Relaxed structures from a DFT study of Ru at the coincidence interface of Cu(111) with two sheets of graphene

They can include metastable forms and reference structures, such as a clean host or a free molecule. Learned potentials proposed many of the starting structures, and made any amorphous part.

A periodic cell (C52Cu83Ru, net moment 0.5 μB), relaxed in r2SCAN+rVV10 with the first 38 atoms held:
136
Lattice="7.5521 4.3602 0 -7.5521 4.3602 0 0 0 22.0995" pbc="T T T"
C -0.976 0.972 15.995
C 1.734 1.643 15.992
C 3.09 1.979 15.993
C -0.589 2.314 15.988
C 0.766 2.649 15.987
C -2.912 2.985 15.992
C -1.557 3.321 15.987
C 3.477 3.32 15.992
C -5.236 3.655 15.992
C 4.833 3.656 15.995
C -3.881 3.991 15.993
C 1.154 3.991 15.98
C 2.509 4.326 15.987
C -6.204 4.662 15.993
C -1.17 4.662 15.98
C 0.186 4.997 15.978
C 5.22 4.997 15.995
C -3.493 5.333 15.992
C -2.138 5.668 15.987
C 2.897 5.668 15.988
C 4.252 6.003 15.995
C 0.573 6.339 15.98
C 1.929 6.674 15.987
C -1.75 7.01 15.988
C -0.395 7.345 15.987
C -0.008 8.686 15.992
Cu -1.072 1.363 19.25
Cu 5.219 3.543 19.25
Cu 3.962 5.725 19.25
Cu 1.446 1.365 19.251
Cu -4.851 3.544 19.251
Cu -2.331 3.541 19.253
Cu 0.188 3.544 19.256
Cu 2.705 3.545 19.253
Cu -3.59 5.722 19.251
Cu -1.074 5.722 19.256
Cu 1.443 5.726 19.256
Cu 0.183 7.905 19.253
Cu -2.329 2.093 1.232
Cu 0.188 2.092 1.232
Cu 2.705 2.093 1.233
Cu -6.105 4.273 1.233
Cu -3.589 4.272 1.234
Cu -1.072 4.273 1.233
Cu 1.448 4.274 1.232
Cu 3.965 4.272 1.233
Cu 6.481 4.274 1.233
Cu -2.329 6.454 1.233
Cu 0.188 6.453 1.234
Cu 2.705 6.454 1.234
Cu -1.071 1.365 3.285
Cu 1.447 1.364 3.285
Cu -4.848 3.547 3.291
Cu -2.332 3.548 3.286
Cu 0.188 3.547 3.28
Cu 2.707 3.547 3.285
Cu 5.222 3.546 3.29
Cu -3.59 5.728 3.285
Cu -1.073 5.728 3.285
Cu 1.447 5.728 3.285
Cu 3.966 5.728 3.285
Cu 0.188 7.905 3.285
Cu 0.189 0.639 5.34
Cu -3.585 2.822 5.344
Cu -1.072 2.82 5.329
Cu 1.449 2.82 5.329
Cu 3.962 2.822 5.343
Cu -4.848 5.003 5.345
Cu -2.331 5.002 5.341
Cu 0.188 5.003 5.33
Cu 2.707 5.002 5.34
Cu 5.225 5.003 5.343
Cu -1.07 7.178 5.344
Cu 1.446 7.178 5.344
Cu -2.325 2.098 7.393
Cu 0.189 2.095 7.375
Cu 2.702 2.098 7.393
Cu -6.106 4.274 7.39
Cu -3.589 4.277 7.392
Cu -1.072 4.275 7.376
Cu 1.449 4.277 7.375
Cu 3.966 4.277 7.389
Cu 6.484 4.274 7.388
Cu 0.189 6.449 7.393
Cu -2.331 6.454 7.39
Cu 2.707 6.455 7.391
Cu -1.081 1.348 9.437
Cu 1.451 1.351 9.44
Cu -4.851 3.548 9.422
Cu 5.223 3.546 9.417
Cu -2.355 3.55 9.443
Cu 2.725 3.553 9.441
Cu -3.595 5.73 9.429
Cu -1.086 5.743 9.44
Cu 1.459 5.742 9.443
Cu 3.966 5.729 9.426
Cu 0.187 7.903 9.426
Ru 0.184 3.549 9.454
C -0.203 3.689 12.631
C 1.154 4.026 12.647
C 0.379 1.341 12.69
C 1.734 1.677 12.69
C -1.945 2.013 12.688
C -0.59 2.346 12.665
C -4.269 2.684 12.692
C -2.913 3.019 12.686
C 2.122 3.018 12.676
C 3.476 3.355 12.689
C -5.237 3.69 12.693
C 6.187 4.025 12.697
C -2.526 4.361 12.677
C 7.543 4.36 12.699
C -1.172 4.697 12.656
C 3.864 4.697 12.692
C -4.85 5.032 12.693
C 5.219 5.032 12.698
C -3.495 5.367 12.685
C 1.541 5.368 12.671
C 2.896 5.703 12.689
C -0.784 6.038 12.676
C 0.572 6.373 12.682
C -3.108 6.709 12.688
C -1.752 7.044 12.69
C 0.959 7.714 12.695
Cu 0.184 0.637 21.284
Cu -3.594 2.817 21.284
Cu -1.075 2.816 21.284
Cu 1.444 2.816 21.285
Cu 3.961 2.816 21.284
Cu -4.851 4.997 21.284
Cu -2.334 4.996 21.286
Cu 0.184 4.997 21.287
Cu 2.702 4.997 21.285
Cu 5.219 4.996 21.282
Cu -1.075 7.177 21.285
Cu 1.442 7.178 21.286

A periodic cell (C52Cu84), relaxed in r2SCAN+rVV10 with the first 38 atoms held:
136
Lattice="7.5521 4.3602 0 -7.5521 4.3602 0 0 0 22.0995" pbc="T T T"
C -0.976 0.972 15.995
C 1.734 1.643 15.992
C 3.09 1.979 15.993
C -0.589 2.314 15.988
C 0.766 2.649 15.987
C -2.912 2.985 15.992
C -1.557 3.321 15.987
C 3.477 3.32 15.992
C -5.236 3.655 15.992
C 4.833 3.656 15.995
C -3.881 3.991 15.993
C 1.154 3.991 15.98
C 2.509 4.326 15.987
C -6.204 4.662 15.993
C -1.17 4.662 15.98
C 0.186 4.997 15.978
C 5.22 4.997 15.995
C -3.493 5.333 15.992
C -2.138 5.668 15.987
C 2.897 5.668 15.988
C 4.252 6.003 15.995
C 0.573 6.339 15.98
C 1.929 6.674 15.987
C -1.75 7.01 15.988
C -0.395 7.345 15.987
C -0.008 8.686 15.992
Cu -1.072 1.363 19.25
Cu 5.219 3.543 19.25
Cu 3.962 5.725 19.25
Cu 1.446 1.365 19.251
Cu -4.851 3.544 19.251
Cu -2.331 3.541 19.253
Cu 0.188 3.544 19.256
Cu 2.705 3.545 19.253
Cu -3.59 5.722 19.251
Cu -1.074 5.722 19.256
Cu 1.443 5.726 19.256
Cu 0.183 7.905 19.253
Cu -2.327 2.093 1.23
Cu 0.191 2.094 1.231
Cu 2.709 2.093 1.231
Cu -6.103 4.274 1.231
Cu -3.586 4.273 1.231
Cu -1.068 4.273 1.232
Cu 1.45 4.273 1.232
Cu 3.967 4.273 1.23
Cu 6.484 4.274 1.23
Cu -2.326 6.453 1.231
Cu 0.191 6.454 1.232
Cu 2.708 6.453 1.231
Cu -1.069 1.366 3.283
Cu 1.449 1.366 3.283
Cu -4.845 3.546 3.283
Cu -2.327 3.546 3.283
Cu 0.19 3.546 3.284
Cu 2.708 3.546 3.283
Cu 5.225 3.546 3.283
Cu -3.586 5.726 3.284
Cu -1.069 5.726 3.284
Cu 1.449 5.726 3.284
Cu 3.966 5.726 3.283
Cu 0.19 7.907 3.284
Cu 0.189 0.639 5.336
Cu -3.587 2.818 5.335
Cu -1.069 2.819 5.336
Cu 1.449 2.819 5.336
Cu 3.966 2.818 5.336
Cu -4.846 4.998 5.336
Cu -2.328 4.998 5.337
Cu 0.189 4.999 5.337
Cu 2.707 4.998 5.336
Cu 5.224 4.999 5.335
Cu -1.07 7.179 5.337
Cu 1.447 7.179 5.337
Cu -2.322 2.096 7.38
Cu 0.195 2.096 7.382
Cu 2.712 2.094 7.383
Cu -6.099 4.276 7.383
Cu -3.582 4.275 7.382
Cu -1.064 4.276 7.383
Cu 1.453 4.275 7.383
Cu 3.971 4.274 7.381
Cu 6.489 4.276 7.382
Cu -2.322 6.454 7.383
Cu 0.194 6.455 7.384
Cu 2.711 6.455 7.381
Cu -1.064 1.371 9.412
Cu 1.453 1.369 9.417
Cu -4.842 3.547 9.415
Cu -2.324 3.549 9.413
Cu 0.194 3.549 9.415
Cu 2.714 3.547 9.414
Cu 5.232 3.548 9.413
Cu -3.582 5.727 9.417
Cu -1.064 5.728 9.417
Cu 1.454 5.727 9.415
Cu 3.971 5.728 9.409
Cu 0.195 7.909 9.416
C 0.153 1.206 12.68
C 1.509 1.542 12.675
C -2.17 1.877 12.692
C -0.815 2.212 12.684
C -3.138 2.884 12.69
C 1.896 2.884 12.677
C 3.251 3.219 12.682
C -5.462 3.555 12.679
C -0.427 3.554 12.678
C 0.928 3.89 12.677
C 5.962 3.89 12.685
C -2.751 4.225 12.682
C 7.318 4.225 12.68
C -1.396 4.561 12.679
C 3.639 4.561 12.689
C -5.075 4.896 12.677
C 4.994 4.896 12.692
C -3.719 5.232 12.678
C 1.315 5.232 12.678
C 2.671 5.567 12.687
C -1.009 5.902 12.675
C 0.347 6.238 12.676
C -3.333 6.573 12.679
C -1.977 6.908 12.68
C 3.058 6.909 12.687
C 0.734 7.579 12.677
Cu 0.186 0.638 21.284
Cu -3.591 2.817 21.284
Cu -1.073 2.816 21.285
Cu 1.445 2.817 21.285
Cu 3.962 2.816 21.284
Cu -4.849 4.997 21.284
Cu -2.332 4.996 21.285
Cu 0.186 4.997 21.287
Cu 2.704 4.997 21.284
Cu 5.22 4.997 21.282
Cu -1.074 7.178 21.285
Cu 1.444 7.178 21.285

A slab (C52Cu83Ru), relaxed in r2SCAN+rVV10 with the first 38 atoms held:
136
Lattice="7.5521 4.3602 0 -7.5521 4.3602 0 0 0 31.86" pbc="T T F"
C -0.976 0.972 9.832
C 1.734 1.643 9.83
C 3.09 1.979 9.83
C -0.589 2.314 9.825
C 0.766 2.649 9.824
C -2.912 2.985 9.829
C -1.557 3.321 9.824
C 3.477 3.32 9.829
C -5.236 3.655 9.83
C 4.833 3.656 9.832
C -3.881 3.991 9.83
C 1.154 3.991 9.818
C 2.509 4.326 9.824
C -6.204 4.662 9.83
C -1.17 4.662 9.818
C 0.186 4.997 9.815
C 5.22 4.997 9.832
C -3.493 5.333 9.83
C -2.138 5.668 9.824
C 2.897 5.668 9.825
C 4.252 6.003 9.832
C 0.573 6.339 9.818
C 1.929 6.674 9.824
C -1.75 7.01 9.825
C -0.395 7.345 9.824
C -0.008 8.686 9.829
Cu -1.072 1.363 13.087
Cu 1.446 1.365 13.088
Cu -4.851 3.544 13.088
Cu -2.331 3.541 13.09
Cu 0.188 3.544 13.093
Cu 2.705 3.545 13.09
Cu 5.219 3.543 13.087
Cu -3.59 5.722 13.088
Cu -1.074 5.722 13.093
Cu 1.443 5.726 13.093
Cu 3.962 5.725 13.087
Cu 0.183 7.905 13.09
C 0.349 1.32 6.465
C 1.705 1.655 6.465
C -1.975 1.991 6.465
C -0.619 2.326 6.465
C -4.298 2.662 6.465
C -2.943 2.997 6.465
C 2.092 2.997 6.465
C 3.447 3.332 6.465
C -5.267 3.668 6.465
C -0.232 3.668 6.463
C 1.124 4.003 6.463
C 6.158 4.003 6.465
C -2.556 4.339 6.465
C 7.514 4.339 6.465
C -1.2 4.674 6.464
C 3.835 4.674 6.465
C -4.879 5.009 6.465
C 5.19 5.009 6.466
C -3.524 5.345 6.465
C 1.511 5.345 6.463
C 2.866 5.68 6.465
C -0.813 6.016 6.463
C 0.543 6.351 6.464
C -3.137 6.686 6.465
C -1.781 7.022 6.465
C 0.93 7.692 6.465
Cu 0.185 0.637 15.125
Cu -3.593 2.816 15.124
Cu -1.075 2.816 15.126
Cu 1.444 2.817 15.126
Cu 3.961 2.816 15.126
Cu -4.851 4.996 15.126
Cu -2.334 4.995 15.126
Cu 0.183 4.996 15.128
Cu 2.702 4.997 15.126
Cu 5.219 4.997 15.124
Cu -1.075 7.177 15.125
Cu 1.442 7.177 15.127
Cu -2.33 2.092 17.176
Cu 0.187 2.092 17.175
Cu 2.703 2.092 17.177
Cu -6.106 4.272 17.179
Cu -3.588 4.272 17.177
Cu -1.072 4.272 17.175
Cu 1.446 4.272 17.176
Cu 3.964 4.272 17.178
Cu 6.48 4.27 17.176
Cu -2.33 6.451 17.175
Cu 0.187 6.452 17.176
Cu 2.707 6.453 17.177
Cu -1.07 1.362 19.23
Cu 1.444 1.367 19.235
Cu -4.844 3.548 19.234
Cu -2.328 3.546 19.232
Cu 0.188 3.546 19.231
Cu 2.703 3.548 19.235
Cu 5.223 3.542 19.235
Cu -3.591 5.728 19.231
Cu -1.07 5.725 19.231
Cu 1.451 5.728 19.23
Cu 3.968 5.727 19.234
Cu 0.189 7.902 19.235
Cu 0.187 0.633 21.289
Cu -3.586 2.82 21.293
Cu -1.07 2.811 21.283
Cu 1.445 2.821 21.293
Cu 3.959 2.821 21.289
Cu -4.851 5.004 21.289
Cu -2.337 5.003 21.283
Cu 0.196 5.004 21.279
Cu 2.711 5.004 21.289
Cu 5.225 4.993 21.289
Cu -1.07 7.177 21.293
Cu 1.454 7.181 21.289
Cu -2.345 2.067 23.346
Cu 0.203 2.068 23.347
Cu 2.703 2.095 23.344
Cu -6.105 4.272 23.34
Cu -3.618 4.272 23.347
Cu 1.476 4.274 23.346
Cu 3.964 4.273 23.34
Cu 6.482 4.269 23.344
Cu -2.343 6.477 23.347
Cu 0.204 6.477 23.346
Cu 2.709 6.454 23.344
Ru -1.071 4.272 23.395
Cu -1.073 1.36 25.381
Cu 1.459 1.359 25.389
Cu -4.861 3.535 25.391
Cu -2.36 3.528 25.424
Cu 0.215 3.53 25.422
Cu 2.716 3.535 25.39
Cu 5.224 3.56 25.389
Cu -3.595 5.727 25.381
Cu 1.45 5.728 25.386
Cu 3.947 5.719 25.391
Cu -1.071 5.757 25.422
Cu 0.184 7.92 25.39

A slab (C52Cu83Ru, net moment 0.8 μB), relaxed in r2SCAN+rVV10 with the first 38 atoms held:
136
Lattice="7.5521 4.3602 0 -7.5521 4.3602 0 0 0 31.86" pbc="T T F"
C -0.976 0.972 9.832
C 1.734 1.643 9.83
C 3.09 1.979 9.83
C -0.589 2.314 9.825
C 0.766 2.649 9.824
C -2.912 2.985 9.829
C -1.557 3.321 9.824
C 3.477 3.32 9.829
C -5.236 3.655 9.83
C 4.833 3.656 9.832
C -3.881 3.991 9.83
C 1.154 3.991 9.818
C 2.509 4.326 9.824
C -6.204 4.662 9.83
C -1.17 4.662 9.818
C 0.186 4.997 9.815
C 5.22 4.997 9.832
C -3.493 5.333 9.83
C -2.138 5.668 9.824
C 2.897 5.668 9.825
C 4.252 6.003 9.832
C 0.573 6.339 9.818
C 1.929 6.674 9.824
C -1.75 7.01 9.825
C -0.395 7.345 9.824
C -0.008 8.686 9.829
Cu -1.072 1.363 13.087
Cu 1.446 1.365 13.088
Cu -4.851 3.544 13.088
Cu -2.331 3.541 13.09
Cu 0.188 3.544 13.093
Cu 2.705 3.545 13.09
Cu 5.219 3.543 13.087
Cu -3.59 5.722 13.088
Cu -1.074 5.722 13.093
Cu 1.443 5.726 13.093
Cu 3.962 5.725 13.087
Cu 0.183 7.905 13.09
C 0.348 1.281 6.468
C 1.703 1.617 6.468
C -1.976 1.952 6.468
C -0.621 2.288 6.467
C -4.3 2.623 6.468
C -2.944 2.958 6.468
C 2.09 2.958 6.467
C 3.446 3.294 6.468
C -5.268 3.629 6.468
C -0.233 3.629 6.466
C 1.122 3.965 6.466
C 6.157 3.965 6.468
C -2.557 4.3 6.467
C -1.202 4.635 6.466
C 3.833 4.635 6.468
C -4.881 4.971 6.468
C 5.189 4.971 6.469
C -3.525 5.306 6.468
C 1.51 5.306 6.466
C 2.865 5.642 6.467
C -0.814 5.977 6.466
C 0.541 6.312 6.466
C -3.138 6.648 6.468
C -1.782 6.983 6.467
C 0.929 7.654 6.467
C -0.04 8.66 6.468
Cu 0.184 0.637 15.125
Cu -3.593 2.817 15.123
Cu -1.075 2.816 15.125
Cu 1.444 2.816 15.126
Cu 3.961 2.816 15.125
Cu -4.851 4.996 15.125
Cu -2.334 4.995 15.126
Cu 0.184 4.997 15.128
Cu 2.702 4.997 15.124
Cu 5.219 4.996 15.122
Cu -1.075 7.177 15.126
Cu 1.442 7.178 15.126
Cu -2.328 2.093 17.174
Cu 0.189 2.092 17.177
Cu 2.706 2.092 17.177
Cu -6.105 4.274 17.177
Cu -3.588 4.271 17.176
Cu -1.07 4.273 17.178
Cu 1.449 4.273 17.177
Cu 3.965 4.271 17.174
Cu 6.481 4.274 17.175
Cu -2.328 6.452 17.177
Cu 0.188 6.452 17.178
Cu 2.705 6.453 17.175
Cu -1.068 1.367 19.231
Cu 1.448 1.366 19.237
Cu -4.849 3.547 19.231
Cu -2.327 3.547 19.231
Cu 0.193 3.548 19.233
Cu 2.707 3.543 19.232
Cu 5.223 3.543 19.23
Cu -3.587 5.722 19.231
Cu -1.07 5.726 19.238
Cu 1.446 5.728 19.232
Cu 3.965 5.726 19.224
Cu 0.186 7.908 19.231
Cu 0.187 0.642 21.295
Cu -3.586 2.822 21.277
Cu -1.063 2.823 21.288
Cu 1.453 2.822 21.296
Cu 3.967 2.814 21.288
Cu -4.844 4.997 21.296
Cu -2.327 4.996 21.295
Cu 0.194 5.002 21.296
Cu 2.705 4.998 21.276
Cu 5.227 4.999 21.276
Cu -1.071 7.182 21.296
Cu 1.444 7.184 21.288
Cu -2.317 2.099 23.318
Cu 0.194 2.097 23.348
Cu 2.71 2.09 23.348
Cu -6.106 4.275 23.347
Cu -3.584 4.266 23.35
Cu -1.064 4.275 23.348
Cu 3.966 4.265 23.318
Cu 6.478 4.278 23.35
Cu -2.328 6.45 23.347
Cu 0.188 6.457 23.348
Cu 2.7 6.458 23.318
Cu 1.455 4.277 23.352
Cu -1.05 1.374 25.408
Cu 1.448 1.365 25.383
Cu 0.195 3.55 25.393
Cu 2.701 3.526 25.408
Cu 5.228 3.526 25.404
Cu -4.86 3.559 25.404
Cu -2.312 3.559 25.408
Cu -3.587 5.718 25.39
Cu -1.07 5.726 25.383
Cu 1.428 5.731 25.408
Ru 3.966 5.726 25.372
Cu 0.183 7.91 25.39

A slab (C52Cu84Ru, net moment 2 μB), relaxed in r2SCAN+rVV10 with the first 38 atoms held:
137
Lattice="7.5521 4.3602 0 -7.5521 4.3602 0 0 0 31.86" pbc="T T F"
C -0.976 0.972 9.832
C 1.734 1.643 9.83
C 3.09 1.979 9.83
C -0.589 2.314 9.825
C 0.766 2.649 9.824
C -2.912 2.985 9.829
C -1.557 3.321 9.824
C 3.477 3.32 9.829
C -5.236 3.655 9.83
C 4.833 3.656 9.832
C -3.881 3.991 9.83
C 1.154 3.991 9.818
C 2.509 4.326 9.824
C -6.204 4.662 9.83
C -1.17 4.662 9.818
C 0.186 4.997 9.815
C 5.22 4.997 9.832
C -3.493 5.333 9.83
C -2.138 5.668 9.824
C 2.897 5.668 9.825
C 4.252 6.003 9.832
C 0.573 6.339 9.818
C 1.929 6.674 9.824
C -1.75 7.01 9.825
C -0.395 7.345 9.824
C -0.008 8.686 9.829
Cu -1.072 1.363 13.087
Cu 1.446 1.365 13.088
Cu -4.851 3.544 13.088
Cu -2.331 3.541 13.09
Cu 0.188 3.544 13.093
Cu 2.705 3.545 13.09
Cu 5.219 3.543 13.087
Cu -3.59 5.722 13.088
Cu -1.074 5.722 13.093
Cu 1.443 5.726 13.093
Cu 3.962 5.725 13.087
Cu 0.183 7.905 13.09
Ru 0.738 2.665 4.718
C 0.348 1.314 6.484
C 1.715 1.652 6.482
C -1.987 1.992 6.485
C -0.628 2.328 6.482
C -4.296 2.667 6.49
C -2.943 3.001 6.489
C 2.106 3.005 6.484
C 3.464 3.341 6.486
C -5.262 3.671 6.488
C -0.238 3.681 6.482
C 1.129 4.019 6.48
C 6.16 4.005 6.491
C -2.554 4.345 6.489
C -1.208 4.69 6.484
C 3.839 4.679 6.49
C -4.867 5.004 6.484
C 5.191 5.014 6.491
C -3.521 5.348 6.49
C 1.517 5.364 6.482
C 2.869 5.688 6.488
C -0.812 6.023 6.489
C 0.546 6.357 6.488
C -3.131 6.692 6.491
C -1.779 7.027 6.493
C 0.931 7.696 6.489
C -0.04 8.69 6.486
Cu 0.185 0.637 15.126
Cu -3.592 2.817 15.125
Cu -1.074 2.816 15.127
Cu 1.445 2.817 15.127
Cu 3.961 2.816 15.126
Cu -4.85 4.997 15.126
Cu -2.333 4.996 15.127
Cu 0.185 4.997 15.129
Cu 2.703 4.997 15.126
Cu 5.22 4.997 15.124
Cu -1.074 7.177 15.127
Cu 1.443 7.178 15.127
Cu -2.328 2.093 17.176
Cu 0.19 2.093 17.177
Cu 2.708 2.093 17.177
Cu -6.104 4.274 17.177
Cu -3.587 4.273 17.177
Cu -1.069 4.273 17.178
Cu 1.449 4.273 17.178
Cu 3.966 4.273 17.176
Cu 6.483 4.274 17.176
Cu -2.328 6.453 17.177
Cu 0.19 6.454 17.178
Cu 2.707 6.453 17.177
Cu -1.07 1.366 19.233
Cu 1.448 1.366 19.234
Cu -4.846 3.546 19.234
Cu -2.329 3.546 19.234
Cu 0.189 3.546 19.234
Cu 2.707 3.546 19.234
Cu 5.224 3.546 19.233
Cu -3.587 5.726 19.234
Cu -1.07 5.726 19.234
Cu 1.448 5.726 19.234
Cu 3.965 5.726 19.233
Cu 0.189 7.906 19.234
Cu 0.189 0.639 21.291
Cu -3.587 2.819 21.291
Cu -1.07 2.819 21.291
Cu 1.448 2.819 21.291
Cu 3.965 2.819 21.291
Cu -4.846 4.999 21.291
Cu -2.329 4.999 21.291
Cu 0.189 4.999 21.291
Cu 2.706 4.999 21.291
Cu 5.224 4.999 21.291
Cu -1.07 7.179 21.291
Cu 1.447 7.179 21.291
Cu -2.324 2.095 23.342
Cu 0.194 2.095 23.342
Cu 2.711 2.095 23.342
Cu -6.1 4.275 23.342
Cu -3.582 4.275 23.342
Cu -1.065 4.275 23.343
Cu 1.452 4.275 23.343
Cu 3.97 4.275 23.342
Cu 6.487 4.275 23.342
Cu -2.324 6.455 23.342
Cu 0.194 6.455 23.343
Cu 2.711 6.455 23.342
Cu -1.066 1.368 25.381
Cu 1.451 1.368 25.381
Cu -4.842 3.548 25.381
Cu -2.325 3.548 25.381
Cu 0.193 3.548 25.381
Cu 2.71 3.548 25.381
Cu 5.227 3.548 25.381
Cu -3.583 5.728 25.381
Cu -1.066 5.728 25.381
Cu 1.451 5.728 25.381
Cu 3.969 5.728 25.381
Cu 0.193 7.908 25.381

A slab (C52Cu84Ru, net moment 2 μB), relaxed in r2SCAN+rVV10 with the first 38 atoms held:
137
Lattice="7.5521 4.3602 0 -7.5521 4.3602 0 0 0 31.86" pbc="T T F"
C -0.976 0.972 9.832
C 1.734 1.643 9.83
C 3.09 1.979 9.83
C -0.589 2.314 9.825
C 0.766 2.649 9.824
C -2.912 2.985 9.829
C -1.557 3.321 9.824
C 3.477 3.32 9.829
C -5.236 3.655 9.83
C 4.833 3.656 9.832
C -3.881 3.991 9.83
C 1.154 3.991 9.818
C 2.509 4.326 9.824
C -6.204 4.662 9.83
C -1.17 4.662 9.818
C 0.186 4.997 9.815
C 5.22 4.997 9.832
C -3.493 5.333 9.83
C -2.138 5.668 9.824
C 2.897 5.668 9.825
C 4.252 6.003 9.832
C 0.573 6.339 9.818
C 1.929 6.674 9.824
C -1.75 7.01 9.825
C -0.395 7.345 9.824
C -0.008 8.686 9.829
Cu -1.072 1.363 13.087
Cu 1.446 1.365 13.088
Cu -4.851 3.544 13.088
Cu -2.331 3.541 13.09
Cu 0.188 3.544 13.093
Cu 2.705 3.545 13.09
Cu 5.219 3.543 13.087
Cu -3.59 5.722 13.088
Cu -1.074 5.722 13.093
Cu 1.443 5.726 13.093
Cu 3.962 5.725 13.087
Cu 0.183 7.905 13.09
Ru 0.539 6.348 4.448
C 1.528 5.331 6.444
C -0.82 6.01 6.442
C 0.942 7.703 6.445
C 0.356 1.319 6.494
C 1.712 1.651 6.477
C -1.968 1.988 6.527
C -0.614 2.325 6.52
C -4.286 2.659 6.511
C -2.936 2.992 6.52
C 2.098 2.99 6.473
C 3.453 3.33 6.477
C -5.251 3.668 6.473
C -0.227 3.66 6.51
C 1.129 3.991 6.472
C 6.162 4.005 6.511
C -2.55 4.334 6.493
C 7.517 4.344 6.482
C -1.198 4.664 6.48
C 3.844 4.671 6.494
C -4.869 5.008 6.474
C 5.199 5.007 6.521
C -3.515 5.343 6.477
C 2.882 5.676 6.482
C 0.55 6.348 6.475
C -3.132 6.686 6.474
C -1.781 7.025 6.472
Cu 0.185 0.637 15.126
Cu -3.592 2.817 15.126
Cu -1.074 2.816 15.127
Cu 1.445 2.817 15.127
Cu 3.961 2.816 15.126
Cu -4.85 4.997 15.126
Cu -2.333 4.996 15.127
Cu 0.185 4.997 15.129
Cu 2.703 4.997 15.126
Cu 5.22 4.997 15.124
Cu -1.074 7.177 15.127
Cu 1.443 7.178 15.127
Cu -2.328 2.093 17.176
Cu 0.19 2.093 17.177
Cu 2.708 2.093 17.177
Cu -6.104 4.274 17.177
Cu -3.587 4.273 17.177
Cu -1.069 4.273 17.178
Cu 1.449 4.273 17.178
Cu 3.966 4.273 17.176
Cu 6.483 4.274 17.176
Cu -2.328 6.453 17.177
Cu 0.19 6.453 17.178
Cu 2.707 6.453 17.177
Cu -1.07 1.366 19.234
Cu 1.448 1.366 19.234
Cu -4.846 3.546 19.234
Cu -2.329 3.546 19.234
Cu 0.189 3.546 19.234
Cu 2.707 3.546 19.234
Cu 5.224 3.546 19.234
Cu -3.587 5.726 19.234
Cu -1.07 5.726 19.234
Cu 1.448 5.726 19.234
Cu 3.965 5.726 19.234
Cu 0.189 7.906 19.234
Cu 0.189 0.639 21.291
Cu -3.587 2.819 21.291
Cu -1.07 2.819 21.291
Cu 1.448 2.819 21.291
Cu 3.965 2.819 21.291
Cu -4.846 4.999 21.291
Cu -2.329 4.999 21.291
Cu 0.189 4.999 21.291
Cu 2.706 4.999 21.291
Cu 5.224 4.999 21.291
Cu -1.07 7.179 21.291
Cu 1.447 7.179 21.291
Cu -2.324 2.095 23.343
Cu 0.194 2.095 23.343
Cu 2.711 2.095 23.343
Cu -6.1 4.275 23.343
Cu -3.582 4.275 23.343
Cu -1.065 4.275 23.343
Cu 1.452 4.275 23.343
Cu 3.97 4.275 23.343
Cu 6.487 4.275 23.343
Cu -2.324 6.455 23.343
Cu 0.194 6.455 23.343
Cu 2.711 6.455 23.343
Cu -1.066 1.368 25.381
Cu 1.451 1.368 25.381
Cu -4.842 3.548 25.381
Cu -2.325 3.548 25.381
Cu 0.193 3.548 25.381
Cu 2.71 3.548 25.381
Cu 5.227 3.548 25.381
Cu -3.583 5.728 25.381
Cu -1.066 5.728 25.381
Cu 1.451 5.728 25.381
Cu 3.969 5.728 25.381
Cu 0.193 7.908 25.381
